Relaxed structures from a DFT study of hexane adsorbed on α-cristobalite SiO2(101) with 4.9 single silanols per nm²

They can include metastable forms and reference structures, such as a clean host or a free molecule. Learned potentials proposed many of the starting structures, and made any amorphous part.

A slab (C6H30O64Si32), relaxed in r2SCAN+rVV10 with the first 40 atoms held:
132
Lattice="12.8567 0 0 -2.0524 12.6918 0 0 0 32" pbc="T T F"
H 7.08 2.814 5
H 3.353 5.987 5
H -0.375 9.16 5
H 8.755 12.333 5
H 1.73 0.184 5.474
H 10.859 3.357 5.474
H 7.132 6.53 5.474
H 3.405 9.703 5.474
O 5.86 1.102 6.332
O 2.133 4.275 6.332
O 11.262 7.448 6.332
O 7.535 10.621 6.332
Si 6.589 2.542 6.355
Si 2.862 5.715 6.355
Si -0.866 8.888 6.355
Si 8.264 12.061 6.355
Si 2.254 0.294 6.843
O 9.267 0.518 6.773
Si 11.383 3.467 6.843
O 5.539 3.691 6.773
Si 7.656 6.64 6.843
O 1.812 6.864 6.773
Si 3.929 9.813 6.843
O 10.941 10.037 6.773
O 0 2.816 6.898
O 9.129 5.989 6.898
O 5.402 9.162 6.898
O 1.675 12.335 6.898
Si 5.232 0.017 7.345
O 2.383 1.84 7.29
Si 1.505 3.19 7.345
O 11.512 5.013 7.29
Si 10.634 6.363 7.345
O 7.785 8.186 7.29
Si 6.907 9.536 7.345
O 4.058 11.358 7.29
O 7.806 2.577 7.414
O 4.078 5.75 7.414
O 0.351 8.923 7.414
O 9.48 12.096 7.414
Si 9.106 1.719 7.853
O 10.408 2.675 7.864
Si 5.378 4.893 7.852
O 6.68 5.848 7.863
Si 1.65 8.064 7.852
O 2.952 9.021 7.863
Si 10.78 11.237 7.854
O -0.775 12.193 7.863
O 5.23 0.65 8.832
O 1.523 3.839 8.819
O 10.653 7.011 8.821
O 6.935 10.182 8.82
O 1.463 7.473 9.344
O 8.916 1.149 9.354
O 5.194 4.328 9.356
O 10.587 10.663 9.352
O 0.064 2.176 10.23
O 9.192 5.354 10.234
O 5.444 8.54 10.225
Si 4.568 0.438 10.287
Si 0.839 3.599 10.254
Si 9.975 6.773 10.261
Si 6.245 9.948 10.253
O 1.717 11.722 10.295
O 3.577 1.668 10.626
O -0.184 4.805 10.58
O 8.955 7.98 10.59
O 5.234 11.167 10.566
Si 9.383 1.365 10.89
Si 5.664 4.562 10.889
Si 1.926 7.699 10.881
Si 11.052 10.873 10.89
O 10.858 0.768 11.144
O 3.399 7.099 11.146
O -0.338 10.26 11.145
O 7.13 3.948 11.154
O 2.042 9.27 11.226
O 9.492 2.932 11.265
O 5.787 6.13 11.251
O -1.688 12.441 11.259
O 5.744 0.456 11.401
Si 12.409 1.137 11.373
O 1.995 3.633 11.383
Si 8.68 4.321 11.381
O 11.134 6.795 11.39
Si 4.942 7.5 11.37
O 7.395 9.961 11.391
Si 1.207 10.641 11.4
Si -0.404 5.923 11.736
Si 8.719 9.099 11.743
Si 5.008 12.268 11.734
O 8.334 0.57 11.832
Si 3.33 2.804 11.757
O 4.604 3.797 11.843
O 0.871 6.914 11.826
O 9.99 10.093 11.831
O -0.204 1.828 12.829
O 8.922 5.016 12.835
O 5.175 8.196 12.828
O 1.417 11.248 12.89
O -0.755 5.19 13.148
O 4.668 11.512 13.137
H 0.694 1.754 13.182
O 2.958 2.147 13.197
H 9.822 4.947 13.185
H 6.081 8.152 13.166
O 8.366 8.366 13.154
H 2.326 11.275 13.214
H -0.369 4.322 13.31
H 8.745 7.495 13.311
H 5.009 10.617 13.255
H 8.581 12.125 13.463
H 7.488 2.531 13.599
H 3.629 1.646 13.668
H 9.888 1.826 13.857
H 5.594 1.161 14.463
C 8.469 11.918 14.53
H 5.225 2.902 14.581
H 7.996 0.383 14.74
C 7.339 2.416 14.677
H 7.483 11.471 14.675
H 9.212 11.168 14.805
C 9.747 1.629 14.927
C 5.873 2.104 14.95
H 7.599 3.383 15.122
H 11.721 0.852 15.249
C 8.277 1.336 15.198
C 10.69 0.503 15.348
H 10.029 2.554 15.445
H 5.684 1.985 16.019
H 8.128 1.213 16.278
H 10.538 0.284 16.411

A slab (C6H30O64Si32), relaxed in r2SCAN+rVV10 with the first 40 atoms held:
132
Lattice="12.8567 0 0 -2.0524 12.6918 0 0 0 32" pbc="T T F"
H 7.08 2.814 5
H 3.353 5.987 5
H -0.375 9.16 5
H 8.755 12.333 5
H 1.73 0.184 5.474
H 10.859 3.357 5.474
H 7.132 6.53 5.474
H 3.405 9.703 5.474
O 5.86 1.102 6.332
O 2.133 4.275 6.332
O 11.262 7.448 6.332
O 7.535 10.621 6.332
Si 6.589 2.542 6.355
Si 2.862 5.715 6.355
Si -0.866 8.888 6.355
Si 8.264 12.061 6.355
Si 2.254 0.294 6.843
O 9.267 0.518 6.773
Si 11.383 3.467 6.843
O 5.539 3.691 6.773
Si 7.656 6.64 6.843
O 1.812 6.864 6.773
Si 3.929 9.813 6.843
O 10.941 10.037 6.773
O 0 2.816 6.898
O 9.129 5.989 6.898
O 5.402 9.162 6.898
O 1.675 12.335 6.898
Si 5.232 0.017 7.345
O 2.383 1.84 7.29
Si 1.505 3.19 7.345
O 11.512 5.013 7.29
Si 10.634 6.363 7.345
O 7.785 8.186 7.29
Si 6.907 9.536 7.345
O 4.058 11.358 7.29
O 7.806 2.577 7.414
O 4.078 5.75 7.414
O 0.351 8.923 7.414
O 9.48 12.096 7.414
Si 9.105 1.719 7.854
O 10.408 2.674 7.864
Si 5.378 4.892 7.854
O 6.68 5.847 7.864
Si 1.651 8.065 7.854
O 2.953 9.02 7.863
Si 10.78 11.238 7.851
O -0.775 12.193 7.864
O 5.253 0.659 8.823
O 1.519 3.832 8.824
O 10.652 7.002 8.825
O 6.922 10.177 8.824
O 10.585 10.663 9.349
O 8.914 1.15 9.354
O 5.186 4.319 9.354
O 1.461 7.498 9.356
O 0.049 2.179 10.238
O 9.18 5.348 10.24
O 5.457 8.522 10.246
O 1.732 11.693 10.232
Si 4.57 0.418 10.26
Si 0.839 3.594 10.262
Si 9.969 6.763 10.261
Si 6.243 9.939 10.264
O 3.552 1.629 10.585
O -0.174 4.807 10.594
O 8.95 7.974 10.583
O 5.228 11.15 10.593
Si 9.374 1.365 10.893
Si 5.645 4.531 10.894
Si 1.92 7.71 10.897
Si 11.049 10.877 10.886
O -0.332 10.282 11.139
O 10.845 0.759 11.152
O 7.118 3.929 11.153
O 3.392 7.106 11.156
O 9.49 2.93 11.269
O 5.759 6.098 11.267
O 2.034 9.276 11.274
O -1.698 12.445 11.258
O 5.724 0.438 11.394
Si 12.393 1.139 11.379
O 1.998 3.61 11.392
Si 8.665 4.311 11.384
O 11.124 6.787 11.394
Si 4.94 7.482 11.386
O 7.404 9.964 11.392
Si 1.214 10.661 11.379
Si 3.319 2.743 11.741
Si -0.408 5.925 11.746
Si 8.722 9.091 11.737
Si 4.996 12.269 11.744
O 8.316 0.578 11.831
O 4.588 3.741 11.833
O 0.862 6.921 11.834
O 10 10.077 11.824
O -0.224 1.826 12.838
O 8.899 5.003 12.842
O 5.177 8.167 12.846
O 1.447 11.363 12.832
O 8.363 8.356 13.146
H 0.679 1.765 13.182
O 2.966 2.006 13.151
H 9.802 4.952 13.184
O -0.76 5.194 13.159
H 6.083 8.118 13.184
H 2.345 11.3 13.185
O 4.653 11.547 13.163
H 3.333 1.128 13.302
H -0.37 4.328 13.324
H 8.759 7.495 13.317
H 5.051 10.688 13.338
H -0.683 8.933 13.421
H 9.085 12.022 13.566
H -1.367 11.368 13.809
H 8.987 0.195 14.541
C -0.699 8.82 14.508
C 8.904 11.962 14.645
H -0.873 7.765 14.731
H 10.113 9.438 14.716
H 10.314 1.331 14.798
H 8.487 10.966 14.827
H 0.297 9.078 14.878
C -1.513 11.197 14.882
C 9.943 0.333 15.048
C 11.088 9.714 15.124
H 12.608 0.466 15.291
H -0.564 11.474 15.357
C 10.232 12.115 15.384
H 9.758 0.31 16.125
H 11.03 9.537 16.205
H 10.069 11.943 16.456

A slab (C6H30O64Si32), relaxed in r2SCAN+rVV10 with the first 40 atoms held:
132
Lattice="12.8567 0 0 -2.0524 12.6918 0 0 0 32" pbc="T T F"
H 7.08 2.814 5
H 3.353 5.987 5
H -0.375 9.16 5
H 8.755 12.333 5
H 1.73 0.184 5.474
H 10.859 3.357 5.474
H 7.132 6.53 5.474
H 3.405 9.703 5.474
O 5.86 1.102 6.332
O 2.133 4.275 6.332
O 11.262 7.448 6.332
O 7.535 10.621 6.332
Si 6.589 2.542 6.355
Si 2.862 5.715 6.355
Si -0.866 8.888 6.355
Si 8.264 12.061 6.355
Si 2.254 0.294 6.843
O 9.267 0.518 6.773
Si 11.383 3.467 6.843
O 5.539 3.691 6.773
Si 7.656 6.64 6.843
O 1.812 6.864 6.773
Si 3.929 9.813 6.843
O 10.941 10.037 6.773
O 0 2.816 6.898
O 9.129 5.989 6.898
O 5.402 9.162 6.898
O 1.675 12.335 6.898
Si 5.232 0.017 7.345
O 2.383 1.84 7.29
Si 1.505 3.19 7.345
O 11.512 5.013 7.29
Si 10.634 6.363 7.345
O 7.785 8.186 7.29
Si 6.907 9.536 7.345
O 4.058 11.358 7.29
O 7.806 2.577 7.414
O 4.078 5.75 7.414
O 0.351 8.923 7.414
O 9.48 12.096 7.414
Si 1.647 8.065 7.85
Si 10.781 11.238 7.85
Si 9.106 1.718 7.855
O 10.407 2.675 7.864
Si 5.378 4.894 7.856
O 6.681 5.847 7.864
O 2.954 9.015 7.865
O -0.775 12.196 7.862
O 5.27 0.657 8.823
O 1.513 3.831 8.827
O 10.648 7.017 8.815
O 6.933 10.15 8.837
O 1.413 7.497 9.344
O 10.604 10.652 9.342
O 8.919 1.145 9.355
O 5.187 4.348 9.368
O 9.2 5.347 10.229
O 1.768 11.666 10.222
Si 4.596 0.396 10.258
O 0.052 2.185 10.258
Si 0.85 3.592 10.275
Si 9.973 6.772 10.254
O 5.458 8.518 10.279
Si 6.278 9.918 10.29
O 3.569 1.6 10.581
O -0.149 4.808 10.632
O 8.952 7.972 10.596
O 5.27 11.142 10.604
Si 9.39 1.357 10.892
Si 5.652 4.532 10.911
Si 1.918 7.689 10.868
Si 11.077 10.879 10.875
O 3.383 7.039 11.038
O 10.859 0.746 11.146
O 7.131 3.943 11.149
O -0.307 10.269 11.132
O -1.658 12.45 11.225
O 9.501 2.926 11.26
O 2.067 9.25 11.261
O 5.746 0.419 11.395
Si 12.407 1.124 11.384
O 2.027 3.59 11.388
Si 8.684 4.311 11.371
O 5.741 6.088 11.353
O 11.142 6.802 11.368
Si 4.901 7.469 11.38
O 7.43 9.93 11.422
Si 1.242 10.635 11.366
Si 3.34 2.711 11.735
O 8.333 0.581 11.841
O 4.611 3.709 11.841
Si -0.405 5.947 11.758
O 0.883 6.922 11.849
Si 8.771 9.085 11.769
O 10.018 10.114 11.818
Si 5.024 12.258 11.751
O 8.912 5.009 12.828
O 5.041 8.217 12.819
O 1.477 11.335 12.822
O -0.226 1.764 12.862
O 3.002 1.966 13.145
H 3.313 1.058 13.248
H 0.685 1.773 13.183
H 9.82 4.994 13.165
O -0.818 5.283 13.184
H 8.659 7.405 13.234
O 8.601 8.366 13.208
H 2.383 11.29 13.159
O 4.68 11.527 13.166
H 5.074 10.659 13.315
H -0.238 4.624 13.577
H 5.363 7.7 13.564
H 1.965 4.666 13.762
H 4.347 5.448 13.934
H 6.791 6.225 14.091
C 1.869 4.722 14.851
C 4.261 5.527 15.026
H 1.453 5.703 15.093
H 1.156 3.959 15.177
C 6.674 6.328 15.178
H 3.901 6.543 15.238
H 3.587 3.507 15.288
H 5.986 4.311 15.436
H 6.319 7.349 15.378
C 3.227 4.517 15.506
H 8.757 6.878 15.507
H 8.426 5.144 15.627
C 5.632 5.326 15.656
C 8.03 6.138 15.845
H 3.128 4.588 16.594
H 5.543 5.389 16.747
H 7.942 6.234 16.93

A slab (C6H30O64Si32), relaxed in r2SCAN+rVV10 with the first 40 atoms held:
132
Lattice="12.8567 0 0 -2.0524 12.6918 0 0 0 32" pbc="T T F"
H 7.08 2.814 5
H 3.353 5.987 5
H -0.375 9.16 5
H 8.755 12.333 5
H 1.73 0.184 5.474
H 10.859 3.357 5.474
H 7.132 6.53 5.474
H 3.405 9.703 5.474
O 5.86 1.102 6.332
O 2.133 4.275 6.332
O 11.262 7.448 6.332
O 7.535 10.621 6.332
Si 6.589 2.542 6.355
Si 2.862 5.715 6.355
Si -0.866 8.888 6.355
Si 8.264 12.061 6.355
Si 2.254 0.294 6.843
O 9.267 0.518 6.773
Si 11.383 3.467 6.843
O 5.539 3.691 6.773
Si 7.656 6.64 6.843
O 1.812 6.864 6.773
Si 3.929 9.813 6.843
O 10.941 10.037 6.773
O 0 2.816 6.898
O 9.129 5.989 6.898
O 5.402 9.162 6.898
O 1.675 12.335 6.898
Si 5.232 0.017 7.345
O 2.383 1.84 7.29
Si 1.505 3.19 7.345
O 11.512 5.013 7.29
Si 10.634 6.363 7.345
O 7.785 8.186 7.29
Si 6.907 9.536 7.345
O 4.058 11.358 7.29
O 7.806 2.577 7.414
O 4.078 5.75 7.414
O 0.351 8.923 7.414
O 9.48 12.096 7.414
Si 9.105 1.718 7.855
O 10.407 2.674 7.864
Si 5.378 4.892 7.854
O 6.68 5.848 7.864
Si 1.651 8.066 7.851
O 2.954 9.021 7.863
Si 10.779 11.237 7.853
O -0.776 12.194 7.863
O 5.256 0.659 8.823
O 1.508 3.827 8.828
O 10.65 7.006 8.823
O 6.93 10.179 8.822
O 10.59 10.654 9.348
O 8.914 1.148 9.356
O 5.186 4.326 9.356
O 1.459 7.501 9.352
O 9.172 5.356 10.233
O 5.445 8.536 10.233
O 1.703 11.718 10.232
Si 4.563 0.43 10.257
O 0.026 2.201 10.267
Si 0.83 3.608 10.272
Si 9.96 6.772 10.257
Si 6.24 9.949 10.255
O 3.559 1.655 10.569
O -0.164 4.836 10.606
O 8.945 7.987 10.578
O 5.228 11.168 10.566
Si 9.365 1.364 10.899
Si 5.641 4.545 10.896
Si 1.918 7.735 10.887
Si 11.043 10.881 10.887
O 10.833 0.759 11.168
O 7.114 3.948 11.162
O 3.384 7.122 11.154
O 2.043 9.303 11.25
O -0.341 10.281 11.159
O -1.7 12.452 11.236
O 9.478 2.933 11.265
O 5.75 6.114 11.266
O 5.711 0.437 11.398
Si 12.383 1.137 11.394
O 1.994 3.622 11.397
Si 8.666 4.321 11.382
O 11.111 6.795 11.395
Si 4.933 7.501 11.379
O 7.391 9.965 11.393
Si 1.204 10.676 11.377
Si 3.316 2.754 11.735
Si -0.408 5.96 11.749
Si 8.714 9.099 11.738
Si 4.987 12.265 11.738
O 8.3 0.583 11.836
O 4.584 3.755 11.836
O 0.851 6.971 11.831
O 9.983 10.099 11.828
O 8.914 5.017 12.834
O 5.167 8.2 12.834
O 1.444 11.366 12.835
O -0.23 1.78 12.868
O 2.963 1.995 13.133
O 8.367 8.363 13.148
O 4.646 11.498 13.133
H 0.683 1.755 13.187
H 9.817 4.957 13.178
O -0.755 5.266 13.179
H 6.062 8.128 13.193
H 4.993 10.605 13.247
H 2.348 11.312 13.176
H 3.33 1.114 13.271
H 8.752 7.495 13.31
H 2.88 5.67 13.413
H -0.212 4.53 13.475
H 6.706 3.469 13.813
H 5.369 5.529 13.946
H 5.727 1.255 14.417
C 2.655 5.526 14.473
H 2.453 4.462 14.628
H 7.46 1.262 14.726
H 1.737 6.077 14.69
H 4.382 3.362 14.756
C 6.513 3.222 14.862
C 6.512 1.709 15.029
C 5.147 5.36 15.008
H 3.903 7.098 15.225
C 5.198 3.863 15.284
C 3.809 6.015 15.343
H 7.338 3.662 15.432
H 5.948 5.856 15.57
H 6.323 1.423 16.067
H 5.027 3.683 16.353
H 3.574 5.836 16.399

The free adsorbate (C6H14), relaxed in r2SCAN+rVV10:
20
C6H14
C 1.853 -1.948 -0.311
C 2.013 -0.618 0.415
C 1.046 0.465 -0.059
C -0.424 0.15 0.191
C -1.354 1.294 -0.197
C -2.822 0.972 0.046
H 2.612 -2.665 0.006
H 1.952 -1.816 -1.392
H 0.878 -2.399 -0.121
H 1.879 -0.771 1.492
H 3.038 -0.259 0.284
H 1.199 0.641 -1.131
H 1.293 1.408 0.442
H -0.717 -0.747 -0.364
H -0.568 -0.089 1.253
H -1.199 1.538 -1.254
H -1.074 2.191 0.366
H -3.132 0.098 -0.531
H -3.004 0.751 1.1
H -3.469 1.804 -0.236
